Orthorhombic RaAu2F6 from first principles

This crystal was built from RaAg2Cl6 (Immm; itself a constructed crystal) by replacing Ag by Au, then replacing Cl by F.

Method
PBEsol: plane-wave DFT (our DFT code), gave the structure
HSE06: hybrid DFT (our DFT code), relaxed for itself
PET-MAD-S 1.6: machine-learned potential, relaxed for itself
r2SCAN: meta-GGA DFT (our DFT code), relaxed for itself

Computing times, on virtual CPUs of a shared AMD EPYC server
Method | k-points | One run
PBEsol (our DFT code) | 7×7×7 | 56 s on 1 CPU
r2SCAN (our DFT code) | 7×7×7 | 56 s on 1 CPU
HSE06 (our DFT code) | 7×7×7 | 44 s on 12 CPUs
PET-MAD-S 1.6 | n/a | under 1 s on 1 CPU
One run is the wall time to compute the 9-atom cell from scratch, at fixed geometry with those k-points, plus any analysis of its bands, orbitals and charges, which differs between methods.

HSE06 tends to make a metal's bands too wide and its moments too large, so a GGA is often nearer to measurement. The density of states is a broadened average over interpolated bands, and can be 20% or more from the value at the Fermi level itself.

Structure
Orthorhombic, Immm (No. 71), with a = 4.444 Å, b = 5.388 Å, c = 13.513 Å
F 4i (0, 0, 0.1079), 4i (0, 0, 0.4043), 4j (1/2, 0, 0.2478)
Au 4i (0, 0, 0.2570)
Ra 2b (1/2, 0, 0)

Stability
At 0 K, PBEsol finds it unstable, with imaginary vibration at the zone centre (down to 29i cm⁻¹).

Properties
Property | Method and value
Formation energy (eV/atom) | PBEsol gives −1.800, HSE06 gives −1.823, PET-MAD-S 1.6 gives −2.115, r2SCAN gives −2.008
Volume per atom (Å³) | PBEsol gives 17.98, HSE06 gives 18.70, PET-MAD-S 1.6 gives 17.82, r2SCAN gives 18.23
Density of states at E_F (states/eV per atom) | PBEsol gives 0.18, HSE06 gives 0.12, r2SCAN gives 0.17
Highest phonon at Γ (cm⁻¹) | PBEsol gives 523, PET-MAD-S 1.6 gives 466, r2SCAN gives 524

It has no band gap in PBEsol, and the states at the Fermi level are mainly Au d and F p. It has none in HSE06 either. The hybrid HSE06 in the program VASP has no result, as it failed a test of convergence.